Relaxed structures: I-4 Ni3P(100) on Fm-3m TiC(100)

1 cell of Ni3P(100) on 4 of TiC(100), with [001] along [001]; the film is strained by +0.2% and −2.2% in the plane and +1.6% along its normal. The learned potential PET-MAD placed the film on the substrate, for up to three pairs of terminations. DFT then relaxed up to 6 Å on each side of the interface, with the rest of the substrate held and the rest of the film rigid, and the same atoms of each slab alone.

The interface (24 C, 36 Ni, 12 P and 24 Ti atoms), relaxed in r2SCAN+rVV10:
96
Lattice="3.0589 3.0589 0 -6.1178 6.1178 0 0 0 38.4" pbc="T T F"
C -0.001 3.059 6.628
C 3.058 3.059 6.628
C -3.06 6.118 6.628
C -0.001 6.118 6.628
Ti 1.528 1.53 6.728
Ti -1.531 4.589 6.728
Ti 1.528 4.589 6.728
Ti -1.531 7.648 6.728
Ti -0.001 0.002 8.818
C 1.528 1.529 8.801
Ti -3.06 3.061 8.818
Ti -0.001 3.061 8.818
C -1.531 4.588 8.801
C 1.528 4.588 8.801
Ti -3.06 6.12 8.818
C -1.531 7.647 8.801
Ti -1.53 1.532 10.962
Ti 1.528 1.532 10.962
C 0 3.058 10.954
C 3.058 3.058 10.954
Ti -4.589 4.591 10.962
Ti -1.53 4.591 10.962
C -3.059 6.117 10.954
C 0 6.117 10.954
C -1.528 1.53 13.124
C 1.527 1.53 13.121
Ti 0 3.059 13.124
Ti 3.056 3.06 13.116
C -1.527 4.588 13.122
Ti -3.058 6.115 13.117
Ti 0.001 6.116 13.121
C -1.528 7.644 13.113
Ti -1.524 1.533 15.271
Ti 1.522 1.532 15.259
C 0.003 3.065 15.295
C 3.054 3.058 15.27
Ti -1.524 4.585 15.269
C -3.067 6.11 15.26
C 0.006 6.111 15.294
Ti -1.532 7.635 15.255
Ti -3.103 6.101 17.346
Ti -3.059 9.159 17.335
C -1.496 1.532 17.449
C 1.515 1.54 17.447
Ti -3.045 3.06 17.388
Ti 0.015 3.076 17.396
C -1.525 4.585 17.426
C -1.556 7.627 17.366
Ni -1.796 7.476 19.221
Ni -1.029 1.36 19.277
Ni -1.539 4.895 19.282
Ni 1.541 1.63 19.384
P -3.396 5.994 19.923
P 0.329 5.013 20.36
Ni -3.15 4.005 20.937
Ni -0.781 3.166 20.993
Ni -5.151 5.763 21.222
Ni -2.164 6.192 21.649
P 0.699 1.685 21.668
Ni 1.701 3.659 21.659
Ni 0.054 5.254 22.599
P -1.966 4.249 22.75
Ni -3.61 7.58 22.949
Ni -4.035 4.869 23.22
Ni -0.313 2.901 23.414
Ni 0.288 0.537 23.665
P 1.301 4.295 24.142
Ni -1.862 5.844 24.217
Ni -2.413 3.307 24.743
P -3.916 6.435 24.802
Ni 1.476 2.417 25.206
Ni -2.252 7.873 25.514
Ni -0.356 4.214 25.711
Ni -0.686 1.601 26.008
P -0.882 6.232 26.3
Ni -2.905 5.188 26.416
Ni -4.606 6.839 26.983
P 2.562 2.757 27.133
Ni -2.036 2.942 27.427
Ni 0.549 3.318 27.743
Ni -1.9 7.492 27.895
Ni -1.189 5.108 28.221
Ni -0.353 1.272 28.641
P -3.347 5.862 28.577
Ni -4.013 7.911 29.155
P 0.677 4.886 29.33
Ni -3.041 3.983 29.58
Ni -5.024 5.81 30.096
Ni -0.726 3.236 30.211
Ni -2.151 6.191 30.372
Ni 1.747 3.667 30.841
P 0.633 1.655 30.918
Ni 0.028 5.43 31.393
Ni -3.529 7.499 31.606
P -1.912 4.421 31.679
Ni -3.965 4.735 31.815

The strained slab of I-4 Ni3P(100) alone (36 Ni and 12 P atoms), relaxed in r2SCAN+rVV10:
48
Lattice="3.0589 3.0589 0 -6.1178 6.1178 0 0 0 25.6" pbc="T T F"
Ni -1.846 7.593 6.46
Ni -1.169 5.25 6.797
P -3.326 5.948 6.809
Ni -0.239 1.007 7.152
P 0.838 4.914 7.425
Ni -3.92 7.865 7.632
Ni -2.991 3.977 7.916
Ni -0.633 3.3 8.228
Ni -4.882 5.738 8.55
Ni -2.194 6.225 8.805
P 0.651 1.64 9.098
Ni 1.655 3.653 9.242
Ni 0.045 5.373 9.763
P -1.953 4.313 9.857
Ni -3.541 7.541 10.227
Ni -3.972 4.801 10.519
Ni -0.357 2.932 10.675
Ni 0.315 0.534 11.011
P 1.262 4.322 11.404
Ni -1.844 5.802 11.469
Ni -2.397 3.3 12.003
P -3.9 6.428 12.062
Ni 1.491 2.409 12.466
Ni -2.236 7.866 12.774
Ni -0.34 4.207 12.971
Ni -0.67 1.594 13.268
P -0.866 6.224 13.56
Ni -2.889 5.18 13.677
Ni -4.59 6.832 14.243
P 2.578 2.75 14.393
Ni -2.02 2.935 14.687
Ni 0.566 3.31 15.003
Ni -1.884 7.485 15.155
Ni -1.173 5.101 15.481
P -3.331 5.855 15.837
Ni -0.337 1.264 15.901
Ni -3.997 7.904 16.415
P 0.693 4.879 16.59
Ni -3.025 3.976 16.84
Ni -5.008 5.802 17.356
Ni -0.71 3.229 17.471
Ni -2.135 6.184 17.632
Ni 1.763 3.659 18.102
P 0.649 1.648 18.178
Ni 0.044 5.423 18.653
P -1.896 4.413 18.939
Ni -3.513 7.492 18.866
Ni -3.949 4.728 19.076

The interface (24 C, 36 Ni, 12 P and 24 Ti atoms), relaxed in r2SCAN+rVV10:
96
Lattice="3.0589 3.0589 0 -6.1178 6.1178 0 0 0 38.4" pbc="T T F"
C -0.001 3.059 6.671
C 3.058 3.059 6.671
C -3.06 6.118 6.671
C -0.001 6.118 6.671
Ti 1.528 1.53 6.771
Ti -1.531 4.589 6.771
Ti 1.528 4.589 6.771
Ti -1.531 7.648 6.771
C 1.528 1.529 8.844
C -1.531 4.588 8.844
C 1.528 4.588 8.844
C -1.531 7.647 8.844
Ti -0.001 0.002 8.861
Ti -3.06 3.061 8.861
Ti -0.001 3.061 8.861
Ti -3.06 6.12 8.861
Ti -1.53 1.532 11.005
Ti 1.528 1.532 11.005
C 0 3.058 10.997
C 3.058 3.058 10.997
Ti -4.589 4.591 11.005
Ti -1.53 4.591 11.005
C -3.059 6.117 10.997
C 0 6.117 10.997
C -1.526 1.532 13.171
C 1.525 1.531 13.17
Ti -3.059 3.061 13.156
Ti 0.002 3.059 13.164
Ti 3.055 3.062 13.164
C -1.528 4.59 13.152
Ti -3.066 6.123 13.162
C -1.535 7.652 13.161
Ti -1.52 1.535 15.316
Ti 1.519 1.53 15.321
C -3.053 3.067 15.295
C 0.012 3.062 15.338
C 3.044 3.064 15.337
Ti -1.521 4.593 15.293
C -3.075 6.124 15.318
Ti -1.55 7.656 15.305
Ti -3.061 3.103 17.364
Ti 0.035 3.072 17.448
Ti 3.031 3.053 17.446
C -1.511 4.625 17.371
Ti -3.079 6.107 17.404
C -1.568 7.647 17.443
C -1.505 1.565 17.52
C -4.609 7.624 17.536
Ni -1.263 4.629 19.228
Ni -1.584 2.03 19.439
Ni -4.594 7.096 19.418
Ni -1.909 7.571 19.358
P -3.125 3.539 19.878
Ni 2.288 3.002 20.17
P 0.131 3.374 20.448
Ni -2.93 5.443 20.774
P -5.031 5.815 21.257
Ni -0.409 5.293 21.433
Ni 0.221 1.67 21.699
Ni -3.44 7.388 21.976
Ni -1.594 3.385 22.163
Ni 1.207 3.811 22.484
P -2.058 5.48 22.841
Ni -4.074 4.411 22.854
Ni -5.72 6.124 23.536
P 1.397 2.001 23.667
Ni -0.133 5.229 23.935
Ni -0.629 2.543 24.203
Ni -3.064 6.76 24.383
Ni -2.411 4.372 24.729
P -4.511 5.089 25.135
Ni 1.54 3.516 25.191
Ni 0.992 1.018 25.732
P -0.512 4.146 25.791
Ni -1.238 6.245 26.196
Ni -1.907 2.526 26.503
Ni -3.066 8.037 26.702
Ni -3.413 5.455 26.985
P -0.523 0.866 27.305
Ni 0.518 2.881 27.415
Ni -1.179 4.553 27.962
P -3.205 3.543 28.102
Ni -4.754 6.758 28.466
Ni -2.144 7.185 28.727
Ni -1.564 2.143 28.862
Ni 2.182 2.822 29.269
P 0.054 3.536 29.559
Ni -3.059 5.111 29.586
Ni -0.57 5.633 30.133
P -5.162 5.743 30.438
Ni 0.285 1.695 30.647
Ni -3.417 7.082 31.019
Ni -1.519 3.508 31.075
Ni 1.107 4.116 31.249
Ni -4.025 4.423 31.715
P -2.054 5.516 31.767

The strained slab of I-4 Ni3P(100) alone (36 Ni and 12 P atoms), relaxed in r2SCAN+rVV10:
48
Lattice="3.0589 3.0589 0 -6.1178 6.1178 0 0 0 25.92" pbc="T T F"
P -3.153 3.565 6.641
Ni -1.175 4.658 6.686
Ni -4.569 6.726 7.162
Ni -2.103 7.158 7.328
Ni -1.596 2.211 7.398
Ni 2.207 2.827 7.779
P 0.134 3.526 7.972
Ni -3.024 5.045 8.262
Ni -0.505 5.617 8.822
P -5.115 5.661 8.857
Ni 0.29 1.676 9.142
Ni -3.452 7.116 9.547
Ni -1.474 3.465 9.668
Ni 1.166 3.917 9.948
P -2.054 5.466 10.323
Ni -4.106 4.437 10.448
Ni -5.775 6.143 11.012
P 1.383 2.039 11.111
Ni -0.139 5.263 11.434
Ni -0.627 2.548 11.717
Ni -3.077 6.78 11.926
Ni -2.417 4.388 12.226
P -4.516 5.106 12.632
Ni 1.534 3.533 12.688
Ni 0.986 1.035 13.229
P -0.517 4.163 13.288
Ni -1.243 6.262 13.693
Ni -1.912 2.542 14.001
Ni -3.071 8.054 14.199
Ni -3.419 5.472 14.482
P -0.528 0.883 14.802
Ni 0.512 2.898 14.912
Ni -1.184 4.57 15.459
P -3.21 3.56 15.599
Ni -4.76 6.775 15.962
Ni -2.149 7.202 16.224
Ni -1.569 2.16 16.359
Ni 2.177 2.839 16.766
P 0.049 3.553 17.056
Ni -3.065 5.127 17.083
Ni -0.576 5.649 17.63
P -5.168 5.76 17.935
Ni 0.279 1.712 18.144
Ni -3.422 7.099 18.516
Ni -1.525 3.525 18.572
Ni 1.102 4.133 18.746
Ni -4.031 4.44 19.212
P -2.059 5.533 19.264

The interface (24 C, 36 Ni, 12 P and 24 Ti atoms), relaxed in r2SCAN+rVV10:
96
Lattice="3.0589 3.0589 0 -6.1178 6.1178 0 0 0 38.4" pbc="T T F"
C -0.001 3.059 6.666
C 3.058 3.059 6.666
C -3.06 6.118 6.666
C -0.001 6.118 6.666
Ti 1.528 1.53 6.767
Ti -1.531 4.589 6.767
Ti 1.528 4.589 6.767
Ti -1.531 7.648 6.767
C 1.528 1.529 8.84
C -1.531 4.588 8.84
C 1.528 4.588 8.84
C -1.531 7.647 8.84
Ti -0.001 0.002 8.856
Ti -3.06 3.061 8.856
Ti -0.001 3.061 8.856
Ti -3.06 6.12 8.856
Ti -1.53 1.532 11.001
Ti 1.528 1.532 11.001
C 0 3.058 10.993
C 3.058 3.058 10.993
Ti -4.589 4.591 11.001
Ti -1.53 4.591 11.001
C -3.059 6.117 10.993
C 0 6.117 10.993
C 1.531 1.532 13.14
Ti -0.003 3.062 13.139
Ti -6.113 6.114 13.15
C -4.584 4.587 13.159
C -1.53 4.587 13.169
C 1.525 4.59 13.18
Ti -3.056 6.115 13.158
Ti -0.004 6.12 13.157
C -0.003 0.013 15.301
Ti 1.533 1.533 15.28
C -0.011 3.063 15.319
Ti -4.576 4.586 15.3
Ti -1.537 4.583 15.319
Ti 1.523 4.59 15.255
C -3.046 6.112 15.309
C 0.005 6.106 15.364
C -4.563 7.64 17.347
Ti 0.004 3.064 17.362
C -4.59 4.605 17.429
Ti -6.084 6.116 17.38
Ti -3.047 6.139 17.397
Ti -0.038 6.125 17.485
C -1.552 4.579 17.563
C -1.519 1.526 17.768
Ni -4.484 7.626 19.18
Ni -4.489 4.981 19.271
P 1.366 3.594 19.447
Ni -2.015 4.595 19.481
Ni -0.745 2.475 19.71
P -0.969 6.251 20.305
Ni 0.158 0.166 20.599
Ni -3.149 6.661 20.857
Ni 0.373 4.688 21.029
Ni 1.02 2.319 21.472
P -1.108 3.079 21.791
Ni -4.141 4.66 21.831
Ni -1.679 5.117 22.254
P -3.176 8.244 22.455
Ni -0.87 1.182 22.866
Ni -4.584 6.633 23.17
Ni -2.703 2.981 23.328
Ni 0.033 3.419 23.638
P -3.166 5.008 23.917
Ni -2.139 7.003 24.024
Ni 2.282 2.554 24.65
P 0.269 1.515 24.764
Ni -1.292 4.773 25.061
Ni -1.751 2.05 25.36
Ni -4.197 6.275 25.55
Ni -3.545 3.893 25.862
Ni 0.406 3.037 26.323
P -2.585 7.669 26.267
Ni -0.162 0.548 26.853
P -1.629 3.646 26.916
Ni -2.353 5.771 27.297
Ni 0.035 5.083 27.628
Ni -4.224 7.598 27.786
Ni -4.523 4.966 28.075
P 1.408 3.49 28.468
Ni -0.6 2.425 28.575
Ni -2.307 4.056 29.059
P -1.247 6.092 29.201
Ni -5.838 6.288 29.502
Ni -3.26 6.678 29.733
Ni 0.382 4.813 30.081
Ni 1.097 2.436 30.386
Ni -4.201 4.575 30.664
P -1.04 3.224 30.875
Ni -1.89 5.207 31.157
Ni -0.704 1.202 31.473
P -3.07 8.216 31.507
Ni -4.482 6.627 31.801

The strained slab of I-4 Ni3P(100) alone (36 Ni and 12 P atoms), relaxed in r2SCAN+rVV10:
48
Lattice="3.0589 3.0589 0 -6.1178 6.1178 0 0 0 25.6" pbc="T T F"
Ni -4.213 7.604 6.497
P 1.522 3.525 6.655
Ni -4.583 4.98 6.714
Ni -0.512 2.4 6.93
P -1.232 6.086 7.387
Ni -2.279 4.146 7.482
Ni -5.869 6.363 7.957
Ni 0.34 4.731 8.108
Ni -3.195 6.562 8.227
Ni 1.095 2.421 8.735
P -1.065 3.069 8.989
Ni -4.151 4.504 9.159
Ni -1.622 5.104 9.669
P -3.14 8.223 9.751
Ni -0.841 1.194 10.106
Ni -4.57 6.616 10.429
Ni -2.632 2.941 10.585
Ni 0.047 3.405 10.905
P -3.176 4.956 11.202
Ni -2.157 6.969 11.342
Ni 2.295 2.546 11.921
P 0.283 1.506 12.035
Ni -1.278 4.764 12.332
Ni -1.738 2.041 12.631
Ni -4.183 6.266 12.82
Ni -3.531 3.884 13.133
P -2.572 7.66 13.538
Ni 0.419 3.028 13.594
Ni -0.148 0.539 14.123
P -1.616 3.637 14.187
Ni -2.34 5.763 14.567
Ni 0.048 5.074 14.899
Ni -4.21 7.589 15.057
Ni -4.51 4.957 15.346
P 1.421 3.481 15.739
Ni -0.587 2.416 15.846
Ni -2.293 4.047 16.329
P -1.234 6.083 16.472
Ni -5.825 6.279 16.773
Ni -3.247 6.669 17.004
Ni 0.396 4.804 17.351
Ni 1.11 2.428 17.657
Ni -4.188 4.566 17.935
P -1.027 3.215 18.145
Ni -1.877 5.199 18.428
Ni -0.69 1.193 18.743
P -3.056 8.207 18.778
Ni -4.469 6.618 19.072
